Relaxed structures: P-3m1 Sc2C(0001) on Fm-3m Cu(111)

7 cells of Sc2C(0001) on 12 of Cu(111), with [1-540] along [1-21]; the film is strained by −0.5% and −0.5% in the plane and +0.4% along its normal. The learned potential PET-MAD placed the film on the substrate, for up to three pairs of terminations. DFT then relaxed up to 6 Å on each side of the interface, with the rest of the substrate held and the rest of the film rigid, and the same atoms of each slab alone.

The interface (21 C, 72 Cu and 42 Sc atoms), relaxed in r2SCAN+rVV10:
135
Lattice="0 8.7432 0 -7.5718 -4.3716 0 0 0 40.32" pbc="T T F"
Cu -5.047 -1.462 7.107
Cu -6.309 0.724 7.107
Cu -3.785 0.724 7.107
Cu -1.261 0.724 7.107
Cu -5.047 2.909 7.107
Cu -2.523 2.909 7.107
Cu 0.001 2.909 7.107
Cu -6.309 5.095 7.107
Cu -3.785 5.095 7.107
Cu -1.261 5.095 7.107
Cu -2.523 7.281 7.107
Cu 0.001 7.281 7.107
Cu -6.31 -0.734 9.135
Cu -3.786 -0.734 9.135
Cu -5.048 1.452 9.135
Cu -2.524 1.452 9.135
Cu 0 1.452 9.135
Cu -6.31 3.638 9.135
Cu -3.786 3.638 9.135
Cu -1.262 3.638 9.135
Cu -5.048 5.823 9.135
Cu -2.524 5.823 9.135
Cu 0 5.823 9.135
Cu -1.262 8.009 9.135
Cu -7.567 -4.369 11.167
Cu -6.305 -2.184 11.167
Cu -3.781 -2.184 11.167
Cu -7.567 0.002 11.167
Cu -5.043 0.002 11.167
Cu -2.519 0.002 11.167
Cu -6.305 2.188 11.167
Cu -3.781 2.188 11.167
Cu -1.257 2.188 11.167
Cu -5.043 4.374 11.167
Cu -2.519 4.374 11.167
Cu -1.257 6.559 11.167
Cu -6.306 -3.636 13.229
Cu -5.05 -1.451 13.228
Cu -2.516 -1.45 13.218
Cu -6.323 0.724 13.214
Cu -3.782 0.728 13.194
Cu -1.246 0.727 13.212
Cu -7.571 2.914 13.22
Cu -5.053 2.92 13.197
Cu -2.52 2.926 13.194
Cu -0.001 2.917 13.228
Cu -3.785 5.122 13.213
Cu -1.265 5.11 13.22
Cu -5.066 1.446 15.202
Cu -2.515 1.475 15.197
Cu -3.809 3.671 15.202
Cu -5.061 -2.899 15.292
Cu -6.322 -0.723 15.291
Cu -3.774 -0.72 15.252
Cu -1.255 -0.722 15.279
Cu -0.003 1.473 15.289
Cu -6.33 3.637 15.261
Cu -1.281 3.677 15.255
Cu -0.022 5.832 15.284
Cu -2.532 5.858 15.28
Cu -3.804 2.197 17.159
Cu -4.978 0.009 17.305
Cu -2.483 0.098 17.289
Cu -6.286 2.111 17.307
Cu -1.321 2.277 17.298
Cu -5.105 4.313 17.31
Cu -2.639 4.397 17.298
Cu -6.323 -2.168 17.423
Cu -3.799 -2.154 17.378
Cu -0.002 0.019 17.378
Cu -0.033 4.38 17.383
Cu -1.279 6.582 17.409
Sc -2.73 -0.895 19.746
Sc -3.813 2.243 19.745
Sc -7.069 2.871 19.747
Sc -1.636 4.747 19.747
Sc -5.995 -0.259 19.75
Sc -0.556 1.602 19.752
Sc -4.889 5.379 19.75
C -6.336 -2.129 20.991
C -0.926 -0.257 20.995
C -4.174 0.372 20.972
C -7.418 0.994 20.996
C -2.01 2.866 20.973
C -5.252 3.492 20.974
C -3.09 5.992 20.993
Sc -4.535 -1.493 22.213
Sc -2.374 0.998 22.205
Sc -5.617 1.626 22.207
Sc -0.214 3.494 22.215
Sc -3.452 4.12 22.206
Sc -6.695 4.743 22.216
Sc -1.292 6.619 22.221
Sc -2.716 -0.872 25.395
Sc -5.961 -0.248 25.395
Sc -0.552 1.626 25.395
Sc -3.797 2.251 25.395
Sc -7.042 2.875 25.395
Sc -1.634 4.748 25.395
Sc -4.879 5.373 25.395
C -6.321 -2.122 26.635
C -0.913 -0.248 26.635
C -4.158 0.376 26.635
C -7.403 1.001 26.635
C -1.994 2.874 26.635
C -5.239 3.499 26.635
C -3.076 5.997 26.635
Sc -4.519 -1.498 27.872
Sc -2.355 1 27.872
Sc -5.6 1.625 27.872
Sc -0.192 3.498 27.872
Sc -3.437 4.123 27.872
Sc -6.682 4.747 27.872
Sc -1.273 6.621 27.872
Sc -2.707 -0.876 30.9
Sc -5.952 -0.251 30.9
Sc -0.543 1.622 30.9
Sc -3.788 2.247 30.9
Sc -7.033 2.871 30.9
Sc -1.625 4.745 30.9
Sc -4.87 5.369 30.9
C -6.315 -2.127 32.171
C -0.906 -0.253 32.171
C -4.151 0.372 32.171
C -7.396 0.996 32.171
C -1.988 2.87 32.171
C -5.233 3.494 32.171
C -3.07 5.992 32.171
Sc -4.511 -1.503 33.344
Sc -2.348 0.995 33.344
Sc -5.593 1.619 33.344
Sc -0.184 3.493 33.344
Sc -3.429 4.117 33.344
Sc -6.675 4.742 33.344
Sc -1.266 6.615 33.344

The strained slab of P-3m1 Sc2C(0001) alone (21 C and 42 Sc atoms), relaxed in r2SCAN+rVV10:
63
Lattice="0 8.7432 0 -7.5718 -4.3716 0 0 0 26.88" pbc="T T F"
Sc -2.729 -0.894 6.669
Sc -5.974 -0.269 6.669
Sc -0.565 1.604 6.669
Sc -3.81 2.229 6.669
Sc -7.055 2.853 6.669
Sc -1.647 4.727 6.669
Sc -4.892 5.351 6.669
C -6.334 -2.139 7.773
C -0.926 -0.266 7.773
C -4.171 0.359 7.773
C -7.416 0.983 7.773
C -2.008 2.857 7.773
C -5.253 3.481 7.773
C -3.089 5.979 7.773
Sc -4.527 -1.516 9.096
Sc -2.363 0.982 9.096
Sc -5.608 1.606 9.096
Sc -0.2 3.48 9.095
Sc -3.445 4.104 9.096
Sc -6.69 4.729 9.096
Sc -1.282 6.602 9.096
Sc -2.72 -0.85 12.202
Sc -5.965 -0.226 12.202
Sc -0.557 1.648 12.202
Sc -3.802 2.272 12.202
Sc -7.047 2.897 12.202
Sc -1.639 4.771 12.202
Sc -4.884 5.395 12.202
C -6.326 -2.1 13.442
C -0.917 -0.226 13.442
C -4.162 0.398 13.442
C -7.407 1.023 13.442
C -1.999 2.896 13.442
C -5.244 3.521 13.442
C -3.081 6.019 13.442
Sc -4.523 -1.476 14.68
Sc -2.36 1.022 14.68
Sc -5.605 1.647 14.68
Sc -0.197 3.52 14.68
Sc -3.442 4.145 14.68
Sc -6.687 4.769 14.68
Sc -1.278 6.643 14.68
Sc -2.712 -0.854 17.707
Sc -5.957 -0.229 17.707
Sc -0.548 1.644 17.707
Sc -3.793 2.269 17.707
Sc -7.038 2.893 17.707
Sc -1.63 4.767 17.707
Sc -4.875 5.391 17.707
C -6.319 -2.105 18.978
C -0.911 -0.231 18.978
C -4.156 0.393 18.978
C -7.401 1.018 18.978
C -1.993 2.892 18.978
C -5.238 3.516 18.978
C -3.074 6.014 18.978
Sc -4.516 -1.481 20.151
Sc -2.353 1.017 20.151
Sc -5.598 1.641 20.151
Sc -0.189 3.515 20.151
Sc -3.434 4.139 20.151
Sc -6.679 4.764 20.151
Sc -1.271 6.638 20.151
